Relaxed surfaces of La3Co4Si4 (Immm)

Miller indices refer to the conventional cell with roughly a = 4.1 Å, b = 4.1 Å, c = 23.4 Å. A slab's termination, or an adsorbate's site, needn't be the most stable one. Unless it was free, the lattice is the bulk crystal's, which may come from another functional.

A (103) slab (24 Co, 18 La and 24 Si atoms), relaxed in r2SCAN:
66
Lattice="4.0957 0 0 0 26.5979 0 0 0 27.0933" pbc="T T F"
La 0 9.991 8.072
La 2.048 23.29 8.072
Si 0 12.936 8.586
Si 2.048 26.235 8.586
Co 2.048 12.006 8.904
Co 0 25.305 8.904
Co 2.048 8.305 9.433
Co 0 21.604 9.433
Si 0 7.318 9.564
Si 2.048 20.617 9.564
La 0 1.821 9.773
La 2.048 15.12 9.773
Co 0 5.09 10.43
Si 2.048 10.276 10.41
Co 2.048 18.389 10.43
Si 0 23.575 10.41
Si 2.048 4.032 10.952
Co 0 9.231 10.955
Si 0 17.331 10.952
Co 2.048 22.53 10.955
La 0 12.274 11.558
La 2.048 25.573 11.558
La 2.048 7.012 11.865
La 0 20.311 11.865
Si 2.048 1.94 12.157
Si 0 15.239 12.157
Co 0 0.967 12.659
Co 2.048 10.159 12.683
Co 2.048 14.266 12.659
Co 0 23.458 12.683
Si 0 9.136 13.222
Si 2.048 22.435 13.222
La 0 3.982 13.547
La 2.048 17.281 13.547
Si 2.048 12.128 13.871
Si 0 25.427 13.871
Co 0 6.998 14.435
Co 0 11.104 14.411
Co 2.048 20.297 14.435
Co 2.048 24.403 14.411
Si 2.048 6.025 14.937
Si 0 19.324 14.937
La 2.048 0.952 15.228
La 0 14.251 15.228
La 2.048 8.99 15.535
La 0 22.289 15.535
Si 2.048 3.932 16.141
Co 2.048 12.033 16.139
Si 0 17.231 16.141
Co 0 25.332 16.139
Co 0 2.875 16.663
Si 0 10.987 16.683
Co 2.048 16.174 16.663
Si 2.048 24.286 16.683
La 0 6.144 17.321
La 2.048 19.443 17.321
Si 0 0.647 17.529
Si 2.048 13.946 17.529
Co 0 12.958 17.66
Co 2.048 26.257 17.66
Co 0 9.258 18.19
Co 2.048 22.557 18.19
Si 2.048 8.327 18.507
Si 0 21.626 18.507
La 2.048 11.273 19.021
La 0 24.572 19.021

A (114) slab (40 Co, 30 La and 40 Si atoms), relaxed in r2SCAN:
110
Lattice="5.8676 0 0 -0.2996 26.1952 0 0 0 27.7854" pbc="T T F"
Si 4.502 5.471 8.111
Si -0.096 9.26 8.136
Si 1.418 18.569 8.111
Si 2.688 22.358 8.136
La 1.59 6.509 8.278
La 4.374 19.607 8.278
La 2.85 10.359 8.528
La -0.233 23.456 8.528
Co 4.526 0.061 8.719
Co 1.443 13.159 8.719
La 1.662 1.419 8.818
Co 4.317 7.654 8.786
La 4.446 14.517 8.818
Co 1.234 20.752 8.786
Co 3.203 3.829 8.987
Co 0.009 3.902 9
Si 5.715 11.474 9.017
Co 0.12 16.927 8.987
Co 2.793 17 9
Si 2.632 24.572 9.017
Si 4.588 2.216 9.659
Si 1.504 15.314 9.659
Si 1.623 4.256 10.559
Si 2.969 8.019 10.62
Si 4.407 17.353 10.559
Si -0.115 21.116 10.62
Co 4.224 12.029 10.746
Co 1.141 25.127 10.746
La 4.545 5.362 11.12
La 1.462 18.46 11.12
La 0.087 9.093 11.253
La 2.871 22.19 11.253
Co 0.191 2.569 11.379
Co 3.092 2.574 11.382
Co 0.008 15.672 11.382
Co 2.975 15.667 11.379
La 1.453 12.876 11.548
La 4.237 25.973 11.548
Co 1.613 6.398 11.621
Co 4.397 19.495 11.621
Si 3.02 10.237 11.678
Si -0.064 23.334 11.678
Si 1.63 0.948 12.068
Si 4.414 14.045 12.068
Si 4.59 2.903 13.123
Si 1.506 16 13.123
Si 0.171 6.742 13.395
Si 2.955 19.84 13.395
Co 1.621 10.59 13.602
Co 4.405 23.687 13.602
La 1.663 4.044 13.71
La 4.447 17.142 13.71
Co 0.254 1.323 13.914
Co 3.129 1.267 13.871
La 3.084 7.844 13.893
Co 0.046 14.364 13.871
Co 3.038 14.421 13.914
La 0 20.941 13.893
La 4.504 11.644 14.075
La 1.421 24.741 14.075
Co 4.546 5.098 14.183
Co 1.462 18.195 14.183
Si 0.128 8.945 14.391
Si 2.912 22.043 14.391
Si 1.577 12.785 14.663
Si 4.361 25.883 14.663
Si 1.753 1.642 15.718
Si 4.537 14.74 15.718
Si 3.148 5.451 16.107
Si 0.064 18.548 16.107
La 4.714 2.812 16.237
Co 4.554 9.29 16.165
La 1.631 15.909 16.237
Co 1.471 22.387 16.165
Co 0.291 0.015 16.404
Co 3.192 0.021 16.406
Co 0.108 13.118 16.406
Co 3.075 13.113 16.404
La 0.212 6.595 16.533
La 2.996 19.692 16.533
La 1.622 10.325 16.665
La 4.406 23.423 16.665
Co 1.943 3.659 17.039
Co 4.727 16.756 17.039
Si 3.199 7.669 17.166
Si 4.544 11.432 17.226
Si 0.115 20.766 17.166
Si 1.46 24.529 17.226
Si 4.663 0.374 18.127
Si 1.58 13.471 18.127
Si 0.452 4.213 18.769
Co 0.29 11.786 18.786
Co 2.964 11.858 18.798
Si 3.236 17.311 18.769
Co 3.074 24.883 18.786
Co -0.12 24.956 18.798
La 1.721 1.171 18.968
Co 1.85 8.033 18.999
La 4.505 14.268 18.968
Co 4.634 21.131 18.999
Co 4.725 2.529 19.066
Co 1.641 15.626 19.066
La 3.317 5.329 19.257
La 0.233 18.426 19.257
La 4.577 9.178 19.507
La 1.494 22.276 19.507
Si 0.395 6.427 19.649
Si 3.179 19.525 19.649
Si 1.665 10.216 19.675
Si 4.449 23.314 19.675

A (105) slab (32 Co, 24 La and 32 Si atoms), relaxed in r2SCAN:
88
Lattice="4.0957 0 0 0 31.4628 0 0 0 28.0276" pbc="T T F"
Si 2.048 5.032 8.11
Si 0 20.763 8.11
La 0 7.426 8.522
La 2.048 23.157 8.522
Si 0 10.446 8.648
Si 2.048 26.178 8.648
Co 0 4.716 8.918
Co 2.048 20.447 8.918
Co 2.048 9.602 9.221
La 2.048 12.812 9.217
Co 0 25.333 9.221
La 0 28.544 9.217
Co 0 0.191 9.339
Co 2.048 15.923 9.339
Si 0 15.186 9.91
Si 2.048 30.917 9.91
La 2.048 2.671 10.079
La 0 18.403 10.079
Co 2.048 5.825 10.293
Co 0 21.556 10.293
Si 2.048 8.004 10.959
Si 0 23.735 10.959
Si 0 4.999 11.098
Si 2.048 20.73 11.098
Si 0 13.37 11.529
Si 2.048 29.101 11.529
La 0 10.302 11.698
La 2.048 26.033 11.698
Co 0 7.185 11.756
Co 2.048 22.917 11.756
Co 2.048 12.506 12.288
Co 0 28.237 12.288
La 2.048 15.703 12.384
La 0 31.435 12.384
Co 0 3.116 12.457
Co 2.048 18.848 12.457
Si 2.048 2.31 13.183
Co 2.048 8.573 13.218
Si 0 18.041 13.183
Co 0 24.305 13.218
La 2.048 5.441 13.385
La 0 21.172 13.385
Si 0 7.763 13.999
Si 2.048 10.774 14.029
Si 2.048 23.495 13.999
Si 0 26.505 14.029
La 0 13.096 14.643
La 2.048 28.828 14.643
Si 2.048 0.496 14.845
Co 0 9.964 14.809
Si 0 16.227 14.845
Co 2.048 25.695 14.809
La 0 2.834 15.643
Co 2.048 15.421 15.57
La 2.048 18.565 15.643
Co 0 31.152 15.57
Co 0 6.031 15.739
Co 2.048 21.762 15.739
La 2.048 8.235 16.329
Co 2.048 11.352 16.272
La 0 23.966 16.329
Co 0 27.083 16.272
Si 2.048 5.167 16.499
Si 0 20.898 16.499
Si 2.048 13.538 16.93
Si 0 29.269 16.93
Si 0 10.533 17.068
Si 2.048 26.264 17.068
Co 0 12.712 17.735
Co 2.048 28.444 17.735
La 2.048 0.134 17.949
La 0 15.866 17.949
Si 2.048 3.351 18.117
Si 0 19.083 18.117
Co 0 2.614 18.688
Co 2.048 18.346 18.688
La 0 5.725 18.81
Co 0 8.935 18.806
La 2.048 21.456 18.81
Co 2.048 24.667 18.806
Co 2.048 13.821 19.11
Co 0 29.553 19.11
Si 2.048 8.091 19.38
Si 0 23.822 19.38
La 2.048 11.111 19.505
La 0 26.843 19.505
Si 0 13.505 19.917
Si 2.048 29.237 19.917

A (100) slab (24 Co, 18 La and 24 Si atoms, net moment 0.3 μB), relaxed in r2SCAN:
66
Lattice="4.0957 0 0 0 23.4214 0 0 0 26.1441" pbc="T T F"
Co 0 2.358 7.658
Co 0 21.069 7.656
Si 2.048 1.161 7.756
La 2.048 11.691 7.836
Si 2.048 22.264 7.754
La 0 7.839 7.92
La 0 15.591 7.916
Si 0 4.744 7.968
Si 0 18.683 7.962
Co 2.048 5.653 8.293
Co 2.048 17.772 8.287
Co 2.048 9.364 9.586
Si 0 12.99 9.646
Co 2.048 14.065 9.565
Si 0 10.436 9.662
La 0 0.001 9.88
La 2.048 3.432 9.871
La 2.048 19.991 9.868
Co 0 5.831 10.066
Si 2.048 6.992 10.059
Si 2.048 16.432 10.055
Co 0 17.593 10.058
La 2.048 11.718 11.876
La 0 8.251 12.009
La 0 15.172 12.005
Si 2.048 1.206 12.084
Co 0 2.329 12.139
Si 0 4.725 12.079
Co 2.048 5.861 12.059
Co 2.048 17.56 12.057
Si 0 18.692 12.079
Co 0 21.086 12.132
Si 2.048 22.21 12.082
Co 2.048 9.381 14.005
Co 2.048 14.046 14.013
La 2.048 3.459 14.135
Co 0 5.85 14.085
Si 2.048 6.985 14.065
Si 0 10.505 14.06
Si 0 12.922 14.062
Si 2.048 16.44 14.065
Co 0 17.572 14.087
La 2.048 19.96 14.139
La 0 23.414 14.268
Si 0 4.719 16.085
Co 2.048 5.879 16.078
Co 2.048 17.539 16.086
Si 0 18.701 16.089
La 0 8.278 16.273
La 2.048 11.71 16.264
La 0 15.141 16.276
Si 2.048 1.274 16.482
Si 2.048 22.142 16.498
Co 0 2.347 16.558
Co 0 21.067 16.579
Co 0 6.058 17.851
Co 0 17.361 17.857
La 2.048 3.871 18.224
Si 2.048 6.966 18.176
Si 2.048 16.449 18.182
La 2.048 19.541 18.229
La 0 0.02 18.308
Si 0 10.549 18.388
Si 0 12.868 18.391
Co 2.048 9.353 18.486
Co 2.048 14.063 18.488

A (107) slab (32 Co, 24 La and 32 Si atoms), relaxed in r2SCAN with the first 44 atoms held:
88
Lattice="4.0957 0 0 0 37.5979 0 0 0 24.8523" pbc="T T F"
Co 2.048 8.598 10.437
Co 0 27.397 10.437
Co 0 3.117 10.575
Co 2.048 21.916 10.575
Si 0 16.39 10.77
Si 2.048 35.189 10.77
Si 2.048 10.893 10.928
Si 0 29.692 10.928
La 2.048 5.486 10.973
La 0 24.285 10.973
La 0 0 11.117
La 2.048 18.799 11.117
Si 0 7.906 11.307
La 0 13.313 11.262
Si 2.048 26.705 11.307
La 2.048 32.112 11.262
Si 2.048 2.409 11.465
Si 0 21.208 11.465
Co 2.048 15.682 11.659
Co 0 34.481 11.659
Co 0 10.201 11.798
Co 2.048 29 11.798
Co 2.048 11.885 13.055
Co 0 30.684 13.055
Co 0 6.404 13.193
Co 2.048 25.203 13.193
Si 2.048 0.878 13.388
Si 0 19.677 13.388
Si 2.048 14.18 13.545
Si 0 32.979 13.545
La 2.048 8.773 13.591
La 0 27.572 13.591
La 0 3.287 13.735
La 2.048 22.086 13.735
Si 0 11.193 13.924
La 0 16.6 13.879
Si 2.048 29.992 13.924
La 2.048 35.399 13.879
Si 2.048 5.696 14.082
Si 0 24.495 14.082
Co 0 0.17 14.277
Co 2.048 18.969 14.277
Co 0 13.488 14.415
Co 2.048 32.286 14.415
Co 2.048 5.503 8.068
Co 0 24.302 8.068
Co 2.048 18.554 8.159
Co 0 37.353 8.159
Si 0 13.065 8.257
Si 2.048 31.864 8.257
Si 2.048 7.658 8.423
Si 0 26.457 8.423
La 2.048 2.25 8.498
La 2.048 15.523 8.525
La 0 21.049 8.498
La 0 34.322 8.525
La 0 10.07 8.625
La 2.048 28.869 8.625
Si 0 4.668 8.769
Si 0 17.919 8.823
Si 2.048 23.467 8.769
Si 2.048 36.718 8.823
Co 2.048 12.326 8.99
Co 0 31.124 8.99
Co 0 6.987 9.169
Co 2.048 25.786 9.169
Co 2.048 15.099 15.683
Co 0 33.897 15.683
Co 0 9.76 15.862
Co 2.048 28.559 15.862
Si 2.048 4.167 16.03
Si 0 22.966 16.03
Si 2.048 17.418 16.083
Si 0 36.217 16.083
La 2.048 12.016 16.228
La 0 30.815 16.228
La 0 6.563 16.328
La 2.048 25.362 16.328
La 2.048 1.037 16.355
Si 0 14.428 16.429
La 0 19.836 16.355
Si 2.048 33.227 16.429
Si 2.048 9.021 16.596
Si 0 27.82 16.596
Co 0 3.532 16.693
Co 2.048 22.331 16.693
Co 0 16.583 16.784
Co 2.048 35.382 16.784

A (101) slab (24 Co, 18 La and 24 Si atoms, net moment 1.6 μB), relaxed in r2SCAN:
66
Lattice="4.0957 0 0 0 23.7953 0 0 0 28.0469" pbc="T T F"
La 0 0.125 7.905
La 0 8.065 8.616
La 2.048 20.034 8.603
Si 0 5.067 9.136
Si 2.048 16.958 9.165
Co 2.048 6.107 9.299
Co 2.048 14.534 9.264
Co 0 2.665 9.4
Co 0 17.904 9.351
Si 2.048 1.562 9.53
Si 0 13.353 9.548
Si 0 10.996 9.91
Si 2.048 22.86 9.888
Co 0 21.788 9.959
Co 2.048 9.893 10.104
Si 0 19.549 10.846
Si 2.048 7.63 10.908
Co 2.048 18.399 11.046
Co 0 6.502 11.069
La 0 15.988 11.249
La 2.048 4.129 11.307
La 2.048 12.606 11.837
La 0 0.719 11.871
La 0 9.256 12.546
La 2.048 21.123 12.579
Co 0 18.788 13.015
Co 2.048 6.881 13.059
Si 0 5.755 13.244
Si 2.048 17.687 13.23
Co 0 3.402 13.636
Co 2.048 15.335 13.68
Si 2.048 2.298 13.817
Si 0 14.208 13.818
Si 0 11.825 14.229
Si 2.048 23.71 14.229
Co 2.048 10.721 14.411
Co 0 22.583 14.367
Si 2.048 8.369 14.803
Si 0 20.232 14.817
Co 0 7.242 14.988
Co 2.048 19.131 15.032
La 2.048 4.868 15.5
La 0 16.796 15.467
La 0 1.517 16.21
La 2.048 13.404 16.176
La 0 9.994 16.74
La 2.048 21.931 16.798
Co 2.048 7.622 16.978
Co 0 19.519 17.001
Si 0 6.493 17.139
Si 2.048 18.37 17.2
Co 0 4.23 17.943
Si 2.048 3.128 18.137
Co 2.048 16.131 18.088
Si 0 15.059 18.159
Si 2.048 0.771 18.499
Si 0 12.562 18.517
Co 2.048 11.458 18.647
Co 0 8.017 18.748
Co 2.048 20.014 18.696
Co 0 23.384 18.783
Si 2.048 9.056 18.911
Si 0 20.961 18.882
La 2.048 6.058 19.431
La 0 17.885 19.444
La 2.048 13.999 20.142
